Relaxed surfaces of Cs3B3Te2Se4 (C2/c)

Miller indices refer to the conventional cell with roughly a = 7.5 Å, b = 12.4 Å, c = 17.2 Å, beta = 112.5°. A slab's termination, or an adsorbate's site, needn't be the most stable one. Unless it was free, the lattice is the bulk crystal's, which may come from another functional.

A (11-1) slab (12 B, 12 Cs, 16 Se and 8 Te atoms), relaxed in r2SCAN+rVV10:
48
Lattice="7.3425 0 0 -0.1333 15.9781 0 0 0 28.5958" pbc="T T F"
Cs 3.263 14.207 8.257
Se 6.776 13.454 8.691
Te 4.795 7.263 8.853
B 5.379 9.286 9.095
Se 4.228 10.883 9.1
Se 7.161 10.065 9.461
Cs 1.06 6.643 9.642
B 6.022 11.81 9.672
B 6.599 14.376 10.525
Se 0.815 3.032 10.724
Cs 4.602 3.925 10.67
Te 5.446 0.302 10.757
Te 1.191 15.408 11.234
B 0.02 1.306 11.542
Se 5.849 12.715 11.533
Cs 2.106 11.852 11.974
B 0.563 3.812 12.629
Cs 5.82 9.162 12.712
Te 2.172 8.19 12.848
Se 6.763 5.542 12.909
Se 7.078 2.087 13.443
Se 2.29 4.619 13.471
B 1.14 6.325 13.717
Cs 3.372 1.081 14.048
Cs 6.841 14.432 14.548
B 1.73 9.188 14.879
Se 0.58 10.894 15.125
Se 3.135 13.427 15.153
Te 0.698 7.323 15.748
Se 3.45 9.971 15.687
Cs 4.392 6.351 15.883
B 2.307 11.701 15.967
Cs 0.764 3.661 16.622
Se 4.364 2.798 17.063
B 2.85 14.207 17.053
Te 1.679 0.105 17.362
Te 4.767 15.211 17.839
Cs 5.611 11.588 17.926
Se 2.055 12.481 17.871
B 3.614 1.137 18.071
B 4.191 3.703 18.924
Cs 1.811 8.87 18.954
Se 3.052 5.448 19.135
Se 5.984 4.63 19.496
B 4.833 6.227 19.5
Te 5.418 8.25 19.743
Se 3.437 2.059 19.905
Cs 6.95 1.306 20.339

A (11-1) slab (12 B, 12 Cs, 16 Se and 8 Te atoms), relaxed in r2SCAN+rVV10:
48
Lattice="7.3425 0 0 -0.1333 15.9781 0 0 0 30.1753" pbc="T T F"
Cs 0.804 3.84 8.49
Se 4.406 2.93 8.723
Te 2.095 0.041 8.865
B 3.258 1.609 9.659
Te 5.9 8.261 10.378
B 4.216 3.929 10.537
Se 3.137 5.691 10.55
Cs 2.27 9.306 10.471
Se 5.946 4.69 11.344
B 4.87 6.474 11.368
Se 3.23 2.335 11.507
Cs 7.032 1.212 11.71
Cs 3.387 14.472 12.053
B 5.566 9.326 12.395
Se 4.47 11.072 12.552
Se 6.994 13.566 12.616
Se -0.051 10.083 13.236
Te 4.473 7.528 13.368
B 6.184 11.842 13.427
Cs 0.773 6.427 13.584
B 6.687 14.349 14.503
Cs 4.467 3.861 14.667
Se 0.745 2.99 14.835
Te 5.431 0.178 14.949
Te 1.244 15.428 15.227
Se 5.93 12.616 15.341
Cs 2.208 11.745 15.508
B 7.33 1.257 15.673
Cs 5.902 9.179 16.591
B 0.491 3.764 16.748
Te 2.202 8.078 16.808
Se 6.726 5.523 16.94
Se 7.024 2.04 17.56
Se 2.205 4.534 17.623
B 1.109 6.28 17.78
Cs 3.288 1.134 18.122
Cs 6.985 14.394 18.465
Se 3.445 13.271 18.668
B 1.805 9.132 18.807
Se 0.729 10.916 18.831
Se 3.538 9.915 19.626
B 2.459 11.677 19.638
Cs 4.405 6.3 19.705
Te 0.775 7.345 19.798
B 3.417 13.997 20.516
Te 4.58 15.565 21.31
Se 2.269 12.676 21.452
Cs 5.871 11.766 21.686
